Relaxed structures from a DFT study of these cases:
- (1-ethyl-1,4-cyclohexadiene)(ethylbenzene)ruthenium adsorbed on a full inhibitor layer of ethanol (bound by EtOH → C2H5O* + ½ H2; 5.7 per nm²) on bare Ru(0001)
- the reaction [C2H5O]* + Ru(PhEt)(Et-chd) → [C2H5O]Ru(PhEt)* + Et-chd (Ru(PhEt)(Et-chd) = (1-ethyl-1,4-cyclohexadiene)(ethylbenzene)ruthenium) at a full inhibitor layer of ethanol (bound by EtOH → C2H5O* + ½ H2; 5.7 per nm²) on bare Ru(0001)
- the reaction Ru(PhEt)(Et-chd) → Ru(PhEt)* + Et-chd* (Ru(PhEt)(Et-chd) = (1-ethyl-1,4-cyclohexadiene)(ethylbenzene)ruthenium) at a full inhibitor layer of ethanol (bound by EtOH → C2H5O* + ½ H2; 5.7 per nm²) on bare Ru(0001)
- (1-ethyl-1,4-cyclohexadiene)(ethylbenzene)ruthenium adsorbed on a full inhibitor layer of ethanol (bound by EtOH → C2H5O* + ½ H2; 5.7 per nm²), less one molecule per cell, on bare Ru(0001)
- the reaction Ru(PhEt)(Et-chd) → Ru(PhEt)* + Et-chd* (Ru(PhEt)(Et-chd) = (1-ethyl-1,4-cyclohexadiene)(ethylbenzene)ruthenium) at a full inhibitor layer of ethanol (bound by EtOH → C2H5O* + ½ H2; 5.7 per nm²), less one molecule per cell, on bare Ru(0001)
- the reaction [C2H5O]* + Ru(PhEt)(Et-chd) → [C2H5O]Ru(PhEt)* + Et-chd (Ru(PhEt)(Et-chd) = (1-ethyl-1,4-cyclohexadiene)(ethylbenzene)ruthenium) at a full inhibitor layer of ethanol (bound by EtOH → C2H5O* + ½ H2; 5.7 per nm²), less one molecule per cell, on bare Ru(0001)

They can include metastable forms and reference structures, such as a clean host or a free molecule. Learned potentials proposed many of the starting structures, and made any amorphous part.

A slab (C34H67O9Ru101), relaxed in r2SCAN+rVV10 with the first 50 atoms held:
211
Lattice="13.485 0 0 -6.7425 11.6784 0 0 0 30" pbc="T T F"
Ru 0 1.557 6
Ru 2.697 1.557 6
Ru 5.394 1.557 6
Ru 8.091 1.557 6
Ru 10.788 1.557 6
Ru -1.349 3.893 6
Ru 1.348 3.893 6
Ru 4.045 3.893 6
Ru 6.742 3.893 6
Ru 9.439 3.893 6
Ru -2.697 6.229 6
Ru 0 6.229 6
Ru 2.697 6.229 6
Ru 5.394 6.229 6
Ru 8.091 6.229 6
Ru -4.046 8.564 6
Ru -1.349 8.564 6
Ru 1.348 8.564 6
Ru 4.045 8.564 6
Ru 6.742 8.564 6
Ru -5.394 10.9 6
Ru -2.697 10.9 6
Ru 0 10.9 6
Ru 2.697 10.9 6
Ru 5.394 10.9 6
Ru 1.348 0.779 8.126
Ru 4.045 0.779 8.126
Ru 6.742 0.779 8.126
Ru 9.439 0.779 8.126
Ru 12.136 0.779 8.126
Ru 0 3.114 8.126
Ru 2.697 3.114 8.126
Ru 5.394 3.114 8.126
Ru 8.091 3.114 8.126
Ru 10.788 3.114 8.126
Ru -1.349 5.45 8.126
Ru 1.348 5.45 8.126
Ru 4.045 5.45 8.126
Ru 6.742 5.45 8.126
Ru 9.439 5.45 8.126
Ru -2.697 7.786 8.126
Ru 0 7.786 8.126
Ru 2.697 7.786 8.126
Ru 5.394 7.786 8.126
Ru 8.091 7.786 8.126
Ru -4.046 10.121 8.126
Ru -1.349 10.121 8.126
Ru 1.348 10.121 8.126
Ru 4.045 10.121 8.126
Ru 6.742 10.121 8.126
Ru 0.016 1.548 10.247
Ru 2.679 1.548 10.246
Ru -1.351 3.907 10.248
Ru 4.054 3.903 10.243
Ru 0.003 6.226 10.223
Ru 8.106 6.238 10.245
Ru -4.052 8.549 10.239
Ru -1.333 8.566 10.246
Ru 6.744 8.56 10.22
Ru -2.692 10.908 10.248
Ru -0.007 10.899 10.244
Ru 2.711 10.891 10.243
Ru 10.777 1.549 10.254
Ru 5.402 1.555 10.254
Ru 8.09 1.57 10.259
Ru 1.354 3.898 10.276
Ru 6.743 3.877 10.253
Ru 9.44 3.888 10.252
Ru -2.692 6.216 10.274
Ru 2.701 6.217 10.271
Ru 5.387 6.221 10.274
Ru 1.344 8.564 10.269
Ru 4.05 8.57 10.267
Ru -5.4 10.916 10.281
Ru 5.388 10.896 10.283
Ru 4.048 0.822 12.297
Ru 6.777 0.753 12.309
Ru 9.396 0.762 12.309
Ru 12.124 0.814 12.296
Ru -0.032 3.093 12.286
Ru 2.748 3.115 12.295
Ru 5.355 3.098 12.312
Ru 10.835 3.088 12.305
Ru 8.104 3.162 12.325
Ru 6.756 5.417 12.291
Ru 9.421 5.425 12.304
Ru -1.325 5.473 12.316
Ru 1.339 5.457 12.32
Ru 4.039 5.468 12.303
Ru -2.724 7.814 12.285
Ru 0.012 7.755 12.308
Ru 2.728 7.768 12.305
Ru 5.411 7.767 12.303
Ru 8.052 7.795 12.3
Ru -4.002 10.109 12.279
Ru -1.386 10.084 12.308
Ru 1.309 10.149 12.285
Ru 6.74 10.077 12.296
Ru 1.343 0.76 12.386
Ru 4.015 10.106 12.376
O 6.729 8.492 13.849
O -2.689 9.322 13.838
O -1.333 2.381 13.852
O 4.027 2.374 13.872
O 8.243 4.638 13.918
O 0.005 6.258 13.86
O 1.32 11.663 13.868
O 1.38 0.84 14.37
H 3.191 7.971 14.4
O 3.917 9.928 14.389
H 1.98 9.249 14.675
C 3.033 8.992 14.892
H -5.224 10.539 14.917
H 6.626 11.189 14.897
H 4.116 4.732 15.071
H -3.146 5.886 15.11
C -5.814 11.443 15.15
H 6.696 6.206 15.173
H 6.409 1.416 15.342
C -1.308 2.477 15.272
C 3.894 2.607 15.276
H 9.366 3.627 15.3
C 8.703 4.499 15.257
H 2.187 5.742 15.281
C 0.12 6.279 15.286
H 5.08 6.889 15.284
C 6.649 8.355 15.268
C -2.593 9.389 15.251
H -1.477 11.208 15.255
H -3.223 11.433 15.303
C 1.219 11.617 15.286
H 5.62 3.878 15.42
H 1.087 4.362 15.38
H 10.206 1.672 15.503
H 2.826 2.59 15.512
H -1.571 3.509 15.544
H 11.479 0.461 15.599
H 8.027 2.059 15.591
H -0.278 2.285 15.586
C 6.106 6.997 15.64
H 0.295 7.318 15.595
H -1.748 8.76 15.556
H 6 9.156 15.634
H 0.589 10.757 15.552
C 4.551 3.912 15.65
C 1.255 5.386 15.725
C 9.457 5.716 15.739
H -0.838 5.954 15.71
H 8.841 6.616 15.699
H 7.656 8.507 15.676
H -3.51 8.961 15.674
C -2.404 10.82 15.682
H 2.223 11.44 15.683
C 7.373 1.221 15.818
H 4.364 1.772 15.807
C 11.214 1.484 15.878
H 7.836 4.301 15.9
C 3.186 8.801 16.395
C 1.041 0.064 16.638
H 4.418 4.125 16.715
H 6.121 6.858 16.726
H 4.177 8.435 16.66
H 1.359 5.384 16.812
H 9.773 5.551 16.774
H 2.443 8.09 16.767
H -2.362 10.9 16.772
H 2.057 0.369 16.896
H 0.359 0.859 16.944
H 7.233 1.163 16.901
H 3.034 9.758 16.9
H 11.206 1.571 16.968
H -5.945 10.847 17.218
H -2.577 7.301 17.282
H -0.553 8.605 17.883
H 0.23 3.433 18.002
H -1.539 5.195 18.081
C -2.637 8.024 18.083
H 1.069 10.102 18.301
H 8.722 7.721 18.412
C -1.47 8.763 18.437
H 0.03 5.884 18.472
C -3.878 8.265 18.723
C -0.743 5.197 18.835
C -0.157 3.789 18.96
H -0.917 3.083 19.303
C 1.018 10.019 19.388
C -1.512 9.677 19.507
H -0.498 11.531 19.599
H 0.664 3.767 19.681
H 1.194 8.974 19.655
H 10.156 5.051 19.797
C -3.923 9.133 19.824
H 1.831 10.618 19.8
C -0.322 10.498 19.924
C -1.288 5.711 20.137
Ru -2.274 7.63 20.2
C -2.728 9.789 20.241
H -4.847 9.292 20.366
C -2.648 5.529 20.497
H 0.638 6.303 20.892
H -0.299 10.532 21.017
H -2.751 10.43 21.115
C -0.335 5.997 21.286
C -1.052 7.178 21.905
H -0.163 5.146 21.968
C -3.013 5.633 21.962
H 9.388 5.661 22.084
C -2.414 6.994 22.253
H -0.48 7.995 22.334
H -2.627 4.814 22.593
H -2.901 7.668 22.949

A slab (C34H67O9Ru101), relaxed in r2SCAN+rVV10 with the first 50 atoms held:
211
Lattice="13.485 0 0 -6.7425 11.6784 0 0 0 30" pbc="T T F"
Ru 0 1.557 6
Ru 2.697 1.557 6
Ru 5.394 1.557 6
Ru 8.091 1.557 6
Ru 10.788 1.557 6
Ru -1.349 3.893 6
Ru 1.348 3.893 6
Ru 4.045 3.893 6
Ru 6.742 3.893 6
Ru 9.439 3.893 6
Ru -2.697 6.229 6
Ru 0 6.229 6
Ru 2.697 6.229 6
Ru 5.394 6.229 6
Ru 8.091 6.229 6
Ru -4.046 8.564 6
Ru -1.349 8.564 6
Ru 1.348 8.564 6
Ru 4.045 8.564 6
Ru 6.742 8.564 6
Ru -5.394 10.9 6
Ru -2.697 10.9 6
Ru 0 10.9 6
Ru 2.697 10.9 6
Ru 5.394 10.9 6
Ru 1.348 0.779 8.126
Ru 4.045 0.779 8.126
Ru 6.742 0.779 8.126
Ru 9.439 0.779 8.126
Ru 12.136 0.779 8.126
Ru 0 3.114 8.126
Ru 2.697 3.114 8.126
Ru 5.394 3.114 8.126
Ru 8.091 3.114 8.126
Ru 10.788 3.114 8.126
Ru -1.349 5.45 8.126
Ru 1.348 5.45 8.126
Ru 4.045 5.45 8.126
Ru 6.742 5.45 8.126
Ru 9.439 5.45 8.126
Ru -2.697 7.786 8.126
Ru 0 7.786 8.126
Ru 2.697 7.786 8.126
Ru 5.394 7.786 8.126
Ru 8.091 7.786 8.126
Ru -4.046 10.121 8.126
Ru -1.349 10.121 8.126
Ru 1.348 10.121 8.126
Ru 4.045 10.121 8.126
Ru 6.742 10.121 8.126
Ru 0.017 1.548 10.247
Ru 2.679 1.548 10.246
Ru -1.351 3.907 10.248
Ru 4.054 3.903 10.244
Ru 0.005 6.226 10.224
Ru 8.105 6.239 10.245
Ru -4.052 8.55 10.24
Ru -1.333 8.566 10.246
Ru 6.744 8.56 10.22
Ru -2.691 10.908 10.25
Ru -0.008 10.899 10.245
Ru 2.711 10.891 10.242
Ru 10.777 1.55 10.252
Ru 5.401 1.555 10.253
Ru 8.09 1.57 10.257
Ru 1.354 3.898 10.279
Ru 6.743 3.877 10.254
Ru 9.439 3.888 10.25
Ru -2.691 6.216 10.274
Ru 2.7 6.216 10.272
Ru 5.387 6.22 10.276
Ru 1.344 8.564 10.268
Ru 4.05 8.569 10.266
Ru -5.399 10.915 10.282
Ru 5.389 10.895 10.282
Ru 4.048 0.822 12.299
Ru 6.778 0.752 12.307
Ru 9.398 0.762 12.306
Ru 12.123 0.817 12.293
Ru -0.031 3.094 12.288
Ru 2.749 3.115 12.297
Ru 5.355 3.098 12.313
Ru 10.835 3.088 12.302
Ru 8.106 3.16 12.325
Ru 6.758 5.417 12.292
Ru 9.419 5.423 12.3
Ru -1.323 5.473 12.315
Ru 1.342 5.457 12.327
Ru 4.039 5.467 12.305
Ru -2.722 7.815 12.283
Ru 0.011 7.755 12.307
Ru 2.728 7.767 12.305
Ru 5.41 7.766 12.304
Ru 8.052 7.795 12.3
Ru -4.001 10.107 12.28
Ru -1.384 10.085 12.31
Ru 1.31 10.149 12.284
Ru 6.739 10.077 12.295
Ru 1.341 0.759 12.387
Ru 4.014 10.104 12.374
O -1.344 2.377 13.844
O -2.686 9.318 13.846
O 4.025 2.375 13.875
O 8.248 4.633 13.918
O 0.001 6.269 13.862
O 6.728 8.489 13.85
O 1.322 11.666 13.863
O 1.366 0.836 14.373
H 3.177 7.971 14.406
O 3.918 9.923 14.385
H 1.978 9.26 14.686
C 3.031 8.995 14.895
H -5.258 10.534 14.916
H 6.598 11.194 14.885
H -3.12 5.911 14.993
H 4.084 4.742 15.067
C -5.843 11.442 15.146
H 6.372 1.44 15.197
H 6.708 6.204 15.181
C -1.368 2.412 15.268
C 3.87 2.616 15.276
H 9.391 3.667 15.32
C 8.735 4.544 15.255
C 0.07 6.362 15.287
H 5.087 6.875 15.29
C 6.646 8.353 15.269
C -2.627 9.374 15.26
H -3.274 11.414 15.277
C 1.16 11.626 15.276
H 11.381 0.39 15.422
H 10.131 1.629 15.433
H 5.59 3.897 15.435
H 2.074 5.623 15.433
H -1.528 11.206 15.382
H 2.798 2.6 15.495
H 0.834 4.366 15.534
H 0.345 7.395 15.54
H 0.528 10.76 15.514
H 7.955 2.067 15.649
H -0.348 2.208 15.605
H -1.642 3.431 15.575
H 8.882 6.677 15.565
C 6.113 6.993 15.645
H -1.773 8.762 15.582
H 5.993 9.151 15.633
C 4.518 3.925 15.653
C 9.502 5.782 15.658
H -0.932 6.167 15.69
H 7.652 8.513 15.679
H -3.546 8.92 15.654
C -2.484 10.803 15.718
H 2.145 11.457 15.721
C 7.275 1.225 15.775
C 11.137 1.391 15.789
H 4.335 1.786 15.819
C 1.085 5.387 15.833
H 7.879 4.377 15.922
C 3.195 8.808 16.398
C 1.003 0.059 16.636
H 4.372 4.139 16.716
H 9.849 5.695 16.692
H 6.13 6.857 16.732
H 4.187 8.441 16.655
H 7.011 1.14 16.833
H 2.454 8.098 16.777
H -2.544 10.873 16.807
H 2.012 0.38 16.897
H 0.308 0.841 16.945
H 11.129 1.381 16.881
H 1.123 5.437 16.925
H 3.048 9.768 16.899
H -5.973 10.836 17.212
H -2.514 7.792 17.312
H 10.25 3.664 17.659
H -0.602 10.038 17.779
H -0.131 7.583 17.934
H -1.059 4.834 18.008
H 8.613 7.49 18.068
H 8.022 4.638 18.347
H 1.076 9.767 18.261
C -2.758 7.841 18.366
H 8.235 2.139 18.645
C 0.037 9.642 18.571
C 10.644 3.613 18.678
C -4.082 7.658 18.791
C -0.286 8.171 18.844
H 10.876 2.553 18.884
C -1.675 4.558 18.859
H 6.62 2.717 19.062
C 7.673 2.76 19.347
C 8.199 4.198 19.335
C -1.702 7.988 19.312
H -0.128 10.248 19.464
H 0.399 7.773 19.598
C 9.667 4.244 19.652
Ru -2.78 6.135 19.83
H 7.644 4.805 20.058
C -1.198 4.723 20.184
C -4.366 7.624 20.184
H 7.78 2.318 20.34
H -0.211 5.133 20.369
H 8.11 7.426 20.523
C -2.023 8.08 20.7
C 10.151 4.402 20.978
C -3.343 7.897 21.134
H 11.718 2.854 21.23
C -1.919 3.947 21.268
H -1.228 8.235 21.421
H 9.45 4.561 21.792
H -3.576 7.906 22.192
H -1.603 4.289 22.255

A slab (C18H45O9Ru100), relaxed in r2SCAN+rVV10 with the first 50 atoms held:
172
Lattice="13.485 0 0 -6.7425 11.6784 0 0 0 25" pbc="T T F"
Ru 0 1.557 6
Ru 2.697 1.557 6
Ru 5.394 1.557 6
Ru 8.091 1.557 6
Ru 10.788 1.557 6
Ru -1.349 3.893 6
Ru 1.348 3.893 6
Ru 4.045 3.893 6
Ru 6.742 3.893 6
Ru 9.439 3.893 6
Ru -2.697 6.229 6
Ru 0 6.229 6
Ru 2.697 6.229 6
Ru 5.394 6.229 6
Ru 8.091 6.229 6
Ru -4.046 8.564 6
Ru -1.349 8.564 6
Ru 1.348 8.564 6
Ru 4.045 8.564 6
Ru 6.742 8.564 6
Ru -5.394 10.9 6
Ru -2.697 10.9 6
Ru 0 10.9 6
Ru 2.697 10.9 6
Ru 5.394 10.9 6
Ru 1.348 0.779 8.126
Ru 4.045 0.779 8.126
Ru 6.742 0.779 8.126
Ru 9.439 0.779 8.126
Ru 12.136 0.779 8.126
Ru 0 3.114 8.126
Ru 2.697 3.114 8.126
Ru 5.394 3.114 8.126
Ru 8.091 3.114 8.126
Ru 10.788 3.114 8.126
Ru -1.349 5.45 8.126
Ru 1.348 5.45 8.126
Ru 4.045 5.45 8.126
Ru 6.742 5.45 8.126
Ru 9.439 5.45 8.126
Ru -2.697 7.786 8.126
Ru 0 7.786 8.126
Ru 2.697 7.786 8.126
Ru 5.394 7.786 8.126
Ru 8.091 7.786 8.126
Ru -4.046 10.121 8.126
Ru -1.349 10.121 8.126
Ru 1.348 10.121 8.126
Ru 4.045 10.121 8.126
Ru 6.742 10.121 8.126
Ru 0.017 1.548 10.246
Ru 2.679 1.548 10.245
Ru -1.351 3.907 10.247
Ru 4.054 3.904 10.244
Ru 0.004 6.226 10.222
Ru 8.105 6.239 10.245
Ru -4.052 8.55 10.241
Ru -1.334 8.567 10.247
Ru 6.744 8.56 10.22
Ru -0.01 10.898 10.247
Ru 2.711 10.891 10.242
Ru 10.777 1.55 10.251
Ru 5.401 1.555 10.253
Ru 8.09 1.572 10.259
Ru 1.355 3.898 10.277
Ru 6.743 3.877 10.254
Ru 9.44 3.887 10.251
Ru -2.691 6.216 10.274
Ru 2.701 6.216 10.272
Ru 5.387 6.22 10.275
Ru 1.344 8.565 10.268
Ru 4.049 8.57 10.266
Ru -5.397 10.915 10.284
Ru -2.691 10.907 10.251
Ru 5.388 10.895 10.282
Ru 4.048 0.822 12.298
Ru 6.777 0.753 12.307
Ru 9.396 0.763 12.306
Ru 12.123 0.814 12.293
Ru -0.031 3.093 12.285
Ru 2.749 3.114 12.295
Ru 5.355 3.098 12.312
Ru 10.835 3.087 12.302
Ru 8.107 3.162 12.327
Ru 6.759 5.418 12.292
Ru 9.419 5.423 12.301
Ru -1.323 5.472 12.314
Ru 1.343 5.457 12.325
Ru 4.039 5.468 12.304
Ru -2.723 7.816 12.285
Ru 0.011 7.755 12.306
Ru 2.728 7.768 12.305
Ru 5.409 7.768 12.303
Ru 8.051 7.796 12.299
Ru -4.001 10.107 12.284
Ru -1.387 10.081 12.314
Ru 1.31 10.148 12.284
Ru 6.738 10.077 12.296
Ru 1.342 0.761 12.385
Ru 4.012 10.107 12.376
O -1.335 2.379 13.846
O 6.719 8.496 13.848
O 4.025 2.374 13.873
O 8.246 4.65 13.922
O 0.006 6.266 13.857
O -2.69 9.3 13.859
O 1.326 11.673 13.861
O 1.374 0.842 14.37
H 3.162 7.982 14.399
O 3.901 9.934 14.388
H 1.958 9.268 14.663
C 3.009 9.005 14.888
H -5.242 10.539 14.91
H 6.611 11.196 14.884
H -3.158 5.978 15.009
H 4.083 4.739 15.059
C -5.829 11.445 15.142
H 6.391 1.455 15.243
H 6.659 6.221 15.18
C -1.332 2.471 15.265
C 3.873 2.614 15.274
H 9.389 3.714 15.344
C 8.72 4.579 15.265
C 0.076 6.338 15.283
H 5.042 6.906 15.275
C 6.615 8.369 15.266
C -2.611 9.339 15.276
H -1.472 11.145 15.312
C 1.204 11.663 15.278
H 5.59 3.898 15.428
H 2.078 5.594 15.429
H -3.214 11.393 15.365
H 10.162 1.71 15.453
H 7.994 2.115 15.538
H 2.802 2.596 15.495
H -1.579 3.508 15.531
H 0.839 4.337 15.485
H 11.407 0.469 15.573
H -0.312 2.259 15.596
C 4.519 3.925 15.648
H 8.829 6.715 15.58
C 6.067 7.014 15.639
H 0.356 7.364 15.553
H -1.783 8.69 15.586
H 5.959 9.173 15.614
H 0.581 10.804 15.557
C 9.464 5.832 15.668
H -0.927 6.143 15.681
H 7.614 8.526 15.691
H -3.543 8.922 15.681
C -2.403 10.761 15.731
H 2.204 11.505 15.694
C 7.336 1.276 15.761
C 11.158 1.498 15.849
H 4.34 1.785 15.815
C 1.085 5.349 15.813
H 7.86 4.404 15.923
C 3.147 8.814 16.392
C 1.019 0.061 16.632
H 4.374 4.143 16.71
H 9.809 5.747 16.703
H 6.074 6.88 16.725
H 2.429 8.07 16.747
H 4.148 8.487 16.668
H 7.154 1.243 16.839
H -2.361 10.823 16.822
H 2.032 0.37 16.893
H 0.334 0.853 16.936
H 11.129 1.582 16.939
H 1.113 5.375 16.906
H 2.945 9.759 16.901
H -5.971 10.843 17.207

A slab (C18H45O9Ru100), relaxed in r2SCAN+rVV10 with the first 50 atoms held:
172
Lattice="13.485 0 0 -6.7425 11.6784 0 0 0 25" pbc="T T F"
Ru 0 1.557 6
Ru 2.697 1.557 6
Ru 5.394 1.557 6
Ru 8.091 1.557 6
Ru 10.788 1.557 6
Ru -1.349 3.893 6
Ru 1.348 3.893 6
Ru 4.045 3.893 6
Ru 6.742 3.893 6
Ru 9.439 3.893 6
Ru -2.697 6.229 6
Ru 0 6.229 6
Ru 2.697 6.229 6
Ru 5.394 6.229 6
Ru 8.091 6.229 6
Ru -4.046 8.564 6
Ru -1.349 8.564 6
Ru 1.348 8.564 6
Ru 4.045 8.564 6
Ru 6.742 8.564 6
Ru -5.394 10.9 6
Ru -2.697 10.9 6
Ru 0 10.9 6
Ru 2.697 10.9 6
Ru 5.394 10.9 6
Ru 1.348 0.779 8.126
Ru 4.045 0.779 8.126
Ru 6.742 0.779 8.126
Ru 9.439 0.779 8.126
Ru 12.136 0.779 8.126
Ru 0 3.114 8.126
Ru 2.697 3.114 8.126
Ru 5.394 3.114 8.126
Ru 8.091 3.114 8.126
Ru 10.788 3.114 8.126
Ru -1.349 5.45 8.126
Ru 1.348 5.45 8.126
Ru 4.045 5.45 8.126
Ru 6.742 5.45 8.126
Ru 9.439 5.45 8.126
Ru -2.697 7.786 8.126
Ru 0 7.786 8.126
Ru 2.697 7.786 8.126
Ru 5.394 7.786 8.126
Ru 8.091 7.786 8.126
Ru -4.046 10.121 8.126
Ru -1.349 10.121 8.126
Ru 1.348 10.121 8.126
Ru 4.045 10.121 8.126
Ru 6.742 10.121 8.126
Ru 2.678 1.549 10.246
Ru -1.354 3.896 10.244
Ru 4.05 3.896 10.229
Ru 6.739 3.88 10.246
Ru 9.443 3.881 10.247
Ru 0.002 6.228 10.22
Ru 8.104 6.237 10.239
Ru -4.051 8.549 10.238
Ru -1.338 8.566 10.247
Ru 6.739 8.567 10.214
Ru 0.011 1.555 10.262
Ru 5.4 1.554 10.254
Ru 8.091 1.566 10.252
Ru 10.779 1.558 10.259
Ru 1.351 3.891 10.273
Ru -2.698 6.217 10.265
Ru 2.699 6.223 10.268
Ru 5.389 6.224 10.285
Ru 1.344 8.577 10.273
Ru 4.042 8.566 10.257
Ru -5.401 10.912 10.284
Ru -2.691 10.91 10.255
Ru -0.011 10.898 10.255
Ru 2.711 10.891 10.251
Ru 5.384 10.887 10.27
Ru 12.136 0.748 12.271
Ru 4.053 0.826 12.297
Ru 6.785 0.764 12.31
Ru 9.382 0.776 12.294
Ru -0.055 3.11 12.306
Ru 2.749 3.115 12.291
Ru 5.354 3.107 12.303
Ru 10.853 3.106 12.336
Ru 8.105 3.166 12.311
Ru 6.767 5.412 12.288
Ru 9.413 5.433 12.295
Ru -1.325 5.476 12.284
Ru 1.33 5.468 12.308
Ru 4.027 5.453 12.317
Ru -2.726 7.82 12.287
Ru 0.016 7.751 12.31
Ru 2.705 7.775 12.298
Ru 5.423 7.783 12.332
Ru 8.057 7.791 12.291
Ru -4.008 10.106 12.278
Ru -1.384 10.077 12.318
Ru 1.324 10.141 12.3
Ru 6.739 10.079 12.299
Ru 1.348 0.762 12.375
Ru 3.995 10.151 12.496
H 4.072 6.947 13.371
O 8.093 0.134 13.896
O 4.03 2.415 13.87
O 8.207 4.618 13.902
O -0.009 6.226 13.858
O 6.832 8.503 13.884
O -2.685 9.264 13.869
O -1.329 3.15 14.034
O 1.574 0.811 14.342
O 4.086 10.758 14.479
H 11.822 1.171 14.639
C 3.831 9.47 14.556
H 4.689 8.827 14.748
H 1.673 9.462 14.905
H -5.009 10.512 14.889
C -1.191 2.105 15
H 7.065 2.33 14.958
H 4.075 4.815 15.01
H -2.995 5.442 15.039
H 6.859 11.202 15.045
H -0.123 1.905 15.119
H 6.713 6.206 15.106
H 2.477 7.896 15.099
C 2.587 8.974 15.25
C -5.552 11.429 15.173
C 8.207 0.54 15.265
C 3.84 2.693 15.26
H 0.729 4.152 15.347
C 8.612 4.451 15.262
C 0.01 6.172 15.287
C 6.943 8.326 15.299
C -2.513 9.129 15.275
H 9.187 1.008 15.4
H 9.064 3.46 15.354
H 1.998 5.382 15.43
H -0.81 10.415 15.371
H 6.126 0.958 15.528
H 2.764 2.689 15.45
H 5.559 3.974 15.456
H 9.173 6.513 15.537
H -1.939 8.215 15.464
H -2.365 11.243 15.541
C 7.079 1.47 15.633
C 4.482 4.008 15.629
H -1.004 5.941 15.629
H 5.251 7.021 15.649
H 8.006 8.369 15.556
C 9.598 5.516 15.67
C 6.338 7.013 15.738
H 0.283 7.167 15.659
H -3.502 9.009 15.733
H 4.281 1.871 15.835
C 0.989 5.127 15.763
H 6.451 9.174 15.791
C -1.806 10.345 15.816
H 7.718 4.472 15.895
H 1.446 11.321 15.891
H 10.608 2.675 16.236
C 11.68 2.497 16.325
H 2.699 9.153 16.329
C 1.475 0.085 16.628
H 7.184 1.825 16.662
H -1.335 3.407 16.707
H 4.296 4.246 16.681
H 9.889 5.388 16.717
H 2.54 0.266 16.784
H 6.604 6.803 16.778
H 0.93 0.982 16.933
H 0.985 5.065 16.855
H -1.712 10.303 16.905
H 11.832 1.695 17.052
H -5.577 10.938 17.276
